Relaxed point defects in InAl3Sb4 (P-43m)

Each is one defect in a periodic cell, named by the atoms that it adds and removes. Nearby atoms may have rearranged, and its site needn't be the most stable one. Unless it was free, the lattice is the bulk crystal's, which may come from another functional.

Cr in place of one In atom (Al18CrIn5Sb24, charge +3, atomic moments summing to 2.3 μB), relaxed in r2SCAN+rVV10:
48
Lattice="-6.2446 -6.2446 6.2446 -6.2446 6.2446 6.2446 -6.2446 0 -12.4892" pbc="T T T"
Sb -7.885 1.656 -7.858
Al -9.381 -3.136 -6.275
In -6.26 -0.013 -6.244
Al -9.388 3.144 -6.213
Sb -10.953 -4.701 -4.726
Sb -7.874 -1.63 -4.642
Sb -10.862 1.604 -4.631
Al -12.518 -3.15 -3.162
Al -12.441 3.146 -3.159
Al -6.252 -3.125 -3.131
Al -15.615 -0.012 -3.109
Al -9.363 -0.025 -3.123
Al -3.113 0.009 -3.097
Al -6.246 3.117 -3.119
Sb -7.854 -4.634 -1.627
Sb -10.868 -1.658 -1.648
Sb -4.638 -1.599 -1.614
Sb -7.866 1.616 -1.605
Sb -14.085 1.665 -1.648
Sb -10.867 4.667 -1.623
Sb -17.198 -1.517 -1.526
Al -9.368 -3.155 0
In -12.465 -0.025 -0.036
In -6.26 -0.024 0.024
Cr -0.005 0.001 0.006
Al -9.365 3.14 0.003
Sb -1.545 -1.525 1.529
Sb -10.881 -4.634 1.623
Sb -7.862 -1.653 1.633
Sb -14.086 -1.592 1.608
Sb -10.87 1.617 1.605
Sb -4.646 1.665 1.64
Sb -7.862 4.674 1.613
Al -15.616 0.007 3.091
Al -9.369 -0.025 3.115
Al -3.116 -0.008 3.105
Al -6.217 -3.15 3.15
Al -6.289 3.153 3.15
Sb -10.849 -1.638 4.631
Sb -4.621 -1.596 4.621
Sb -7.865 1.604 4.621
Sb -7.777 -4.701 4.723
In -12.465 -0.018 6.226
In -6.239 0.004 6.236
Al -9.344 3.132 6.208
Al -9.345 -3.136 6.27
Sb -7.863 -1.587 7.858
Sb -10.847 1.649 7.856

Cr in place of one In atom (Al18CrIn5Sb24, charge +1, atomic moments summing to 2.3 μB), relaxed in r2SCAN+rVV10:
48
Lattice="-6.2446 -6.2446 6.2446 -6.2446 6.2446 6.2446 -6.2446 0 -12.4892" pbc="T T T"
Al -9.354 0.031 -9.368
Sb -7.868 1.636 -7.837
Al -9.369 -3.127 -6.279
In -6.253 -0.005 -6.233
Al -9.383 3.153 -6.218
Sb -10.945 -4.703 -4.715
Sb -7.874 -1.632 -4.637
Sb -10.865 1.607 -4.631
Al -12.452 3.154 -3.15
Al -12.515 -3.136 -3.141
Al -9.357 -0.008 -3.119
Al -3.117 -0.016 -3.111
Al -6.243 3.108 -3.118
Sb -7.865 -4.639 -1.634
Sb -10.865 -1.645 -1.639
Sb -4.652 -1.607 -1.616
Sb -14.088 1.64 -1.647
Sb -7.85 1.6 -1.601
Sb -10.87 4.646 -1.607
Sb -17.196 -1.517 -1.531
Al -9.363 -3.141 -0.004
In -12.48 -0.007 -0.044
In -6.245 -0.005 0.034
Al -9.366 3.116 -0.003
Sb -1.548 -1.526 1.534
Sb -10.866 -4.637 1.622
Sb -14.076 -1.604 1.607
Sb -7.861 -1.642 1.63
Sb -10.879 1.601 1.597
Sb -4.643 1.641 1.644
Sb -7.86 4.65 1.597
Al -6.219 -3.138 3.132
Al -15.614 -0.018 3.102
Al -9.373 -0.01 3.112
Al -12.491 3.109 3.108
Al -6.281 3.158 3.142
Sb -10.856 -1.638 4.627
Sb -4.62 -1.604 4.616
Sb -7.864 1.606 4.625
Sb -7.786 -4.704 4.712
In -12.474 -0.007 6.22
In -6.241 0.008 6.24
Al -9.349 3.148 6.212
Cr -6.249 -6.23 6.25
Al -9.359 -3.128 6.274
Sb -10.866 1.632 7.835
Sb -7.867 -1.597 7.867
Al -9.377 0.032 9.364

Cr in place of one In atom (Al18CrIn5Sb24, charge -1, atomic moments summing to 3.2 μB), relaxed in r2SCAN+rVV10:
48
Lattice="-6.2446 -6.2446 6.2446 -6.2446 6.2446 6.2446 -6.2446 0 -12.4892" pbc="T T T"
Sb -7.833 -1.458 -10.894
Sb -7.893 1.632 -7.857
In -6.279 -0.007 -6.273
Al -9.396 3.201 -6.282
Al -9.403 -3.199 -6.223
Sb -10.904 -4.775 -4.657
Sb -7.883 -1.629 -4.651
Sb -10.887 1.659 -4.656
Al -12.463 -3.193 -3.164
Al -15.565 -0.02 -3.164
Al -9.381 0.02 -3.153
Al -3.149 0.022 -3.158
Al -12.515 3.192 -3.159
Al -6.25 -3.116 -3.126
Sb -7.825 -4.626 -1.581
Sb -10.876 -1.625 -1.649
Sb -4.633 -1.602 -1.627
Sb -14.084 1.625 -1.645
Sb -7.854 1.601 -1.615
Sb -10.865 4.637 -1.612
Al -9.366 -3.106 -0.001
In -12.486 -0.007 -0.029
In -6.241 -0.009 0.019
Al -9.366 3.116 -0.002
Sb -10.908 -4.626 1.576
Sb -14.095 -1.597 1.618
Sb -7.852 -1.624 1.643
Sb -10.878 1.602 1.611
Sb -4.648 1.625 1.638
Sb -7.865 4.64 1.603
Al -12.485 -3.116 3.119
Al -9.351 0.019 3.146
Al -6.219 3.191 3.15
Al -6.27 -3.198 3.158
Al -15.582 0.023 3.151
Al -3.168 -0.018 3.159
Sb -10.846 -1.631 4.642
Sb -7.831 -4.777 4.657
Sb -4.655 -1.656 4.655
Sb -7.846 1.66 4.65
Al -9.329 -3.198 6.219
In -6.242 0.003 6.239
Cr -6.241 6.234 6.242
In -12.45 -0.007 6.262
Al -9.333 3.202 6.279
Sb -7.829 -1.652 7.826
Sb -10.836 1.631 7.851
Sb -10.898 -1.464 10.888

Cr in place of one In atom (Al18CrIn5Sb24, charge -3, atomic moments summing to 3.4 μB), relaxed in r2SCAN+rVV10:
48
Lattice="-6.2446 -6.2446 6.2446 -6.2446 6.2446 6.2446 -6.2446 0 -12.4892" pbc="T T T"
Sb -10.867 -1.623 -7.862
Sb -7.863 1.604 -7.884
In -6.241 0.006 -6.274
Al -9.399 3.142 -6.308
Al -9.394 -3.151 -6.203
Sb -10.936 -4.696 -4.692
Sb -14.021 4.697 -4.7
Sb -7.856 -1.597 -4.635
Sb -10.889 1.625 -4.646
Al -12.452 -3.149 -3.156
Al -6.241 -3.106 -3.116
Al -15.642 -0.065 -3.087
Al -9.376 0.031 -3.135
Al -3.09 0.058 -3.106
Al -12.547 3.131 -3.14
Sb -7.849 -4.611 -1.6
Sb -10.877 -1.6 -1.622
Sb -4.59 -1.622 -1.622
Sb -14.12 1.594 -1.603
Sb -7.853 1.631 -1.611
Sb -10.872 4.624 -1.639
Al -9.366 -3.101 0
In -12.505 -0.009 0.012
In -6.223 -0.008 -0.023
Al -9.368 3.136 -0.001
Sb -10.886 -4.613 1.598
Sb -14.138 -1.622 1.613
Sb -7.849 -1.597 1.614
Sb -10.883 1.631 1.609
Sb -4.609 1.594 1.597
Sb -7.856 4.622 1.632
Al -12.494 -3.107 3.111
Al -6.278 -3.148 3.147
Al -3.091 -0.066 3.082
Al -9.356 0.03 3.126
Al -15.638 0.059 3.099
Al -6.183 3.132 3.134
Sb -10.872 -1.6 4.626
Sb -7.842 1.624 4.637
Sb -7.791 -4.694 4.683
Sb -4.716 4.701 4.7
Cr -6.248 -6.223 6.245
Al -9.334 -3.151 6.197
In -6.244 -0.033 6.24
In -12.488 0.003 6.262
Al -9.333 3.139 6.301
Sb -7.864 -1.622 7.858
Sb -10.869 1.602 7.876

Cr in place of one In atom (Al18CrIn5Sb24, charge -2, atomic moments summing to 3.7 μB), relaxed in r2SCAN+rVV10:
48
Lattice="-6.2446 -6.2446 6.2446 -6.2446 6.2446 6.2446 -6.2446 0 -12.4892" pbc="T T T"
Sb -10.868 -1.622 -7.863
Sb -7.86 1.606 -7.883
In -6.242 0.003 -6.275
Al -9.4 3.135 -6.306
Al -9.402 -3.148 -6.203
Sb -10.941 -4.689 -4.692
Sb -14.017 4.693 -4.706
Sb -7.853 -1.597 -4.639
Sb -10.886 1.625 -4.641
Al -12.455 -3.148 -3.158
Al -6.242 -3.102 -3.113
Al -9.372 0.019 -3.132
Al -3.088 0.054 -3.101
Al -12.549 3.129 -3.145
Sb -7.851 -4.626 -1.602
Sb -10.884 -1.596 -1.617
Sb -4.595 -1.617 -1.616
Sb -14.128 1.604 -1.605
Sb -7.847 1.619 -1.61
Sb -10.877 4.623 -1.638
Al -9.367 -3.097 -0.001
In -12.514 -0.003 0.002
In -6.215 -0.003 -0.012
Al -9.367 3.139 -0.001
Sb -10.882 -4.626 1.599
Sb -14.135 -1.614 1.608
Sb -7.845 -1.595 1.609
Sb -10.887 1.618 1.606
Sb -4.604 1.604 1.6
Sb -7.854 4.626 1.63
Al -12.494 -3.101 3.107
Al -3.086 -0.06 3.081
Al -9.36 0.018 3.125
Al -15.644 0.053 3.096
Al -6.186 3.129 3.138
Al -6.277 -3.149 3.151
Sb -10.875 -1.601 4.631
Sb -7.847 1.625 4.635
Sb -7.79 -4.688 4.687
Sb -4.711 4.689 4.698
Cr -6.24 -6.226 6.239
Al -9.328 -3.148 6.2
In -6.241 -0.02 6.239
In -12.486 0.002 6.264
Al -9.332 3.137 6.303
Sb -7.859 -1.618 7.856
Sb -10.872 1.606 7.876
Al -9.401 -0.058 9.402

Cr in place of one In atom (Al18CrIn5Sb24, atomic moments summing to 2.8 μB), relaxed in r2SCAN+rVV10:
48
Lattice="-6.2446 -6.2446 6.2446 -6.2446 6.2446 6.2446 -6.2446 0 -12.4892" pbc="T T T"
Sb -7.855 1.613 -7.858
Al -9.37 -3.15 -6.271
Al -9.351 3.157 -6.263
In -6.24 -0.01 -6.247
Sb -10.938 -4.738 -4.762
Sb -14.08 -1.618 -4.652
Sb -7.879 -1.622 -4.65
Sb -10.871 1.645 -4.655
Al -12.485 -3.184 -3.183
Al -15.558 0.015 -3.163
Al -12.488 3.202 -3.187
Al -6.256 -3.125 -3.138
Al -9.373 0.012 -3.136
Al -3.117 0 -3.085
Sb -10.871 -1.649 -1.659
Sb -14.067 1.65 -1.664
Sb -7.87 -4.635 -1.631
Sb -4.66 -1.613 -1.612
Sb -17.081 -1.481 -1.578
Sb -7.849 1.6 -1.6
Sb -10.86 4.645 -1.627
In -12.477 -0.005 -0.055
Al -9.366 -3.124 -0.001
In -6.247 -0.008 0.043
Al -9.364 3.124 -0.002
Sb -10.864 -4.638 1.624
Sb -14.067 -1.609 1.602
Sb -1.646 -1.471 1.575
Sb -10.879 1.601 1.597
Sb -7.867 4.651 1.619
Sb -7.855 -1.647 1.653
Sb -4.667 1.65 1.657
Al -12.478 -3.126 3.129
Al -15.614 -0.003 3.078
Al -9.356 0.013 3.129
Al -6.251 -3.188 3.18
Al -3.174 0.017 3.159
Al -6.246 3.202 3.179
Sb -10.852 -1.621 4.638
Sb -4.651 -1.623 4.644
Sb -7.861 1.648 4.651
Sb -7.805 -4.735 4.767
In -12.488 -0.006 6.233
In -6.242 0.014 6.239
Cr -6.242 6.142 6.236
Al -9.367 -3.144 6.267
Al -9.377 3.161 6.262
Sb -10.875 1.612 7.854
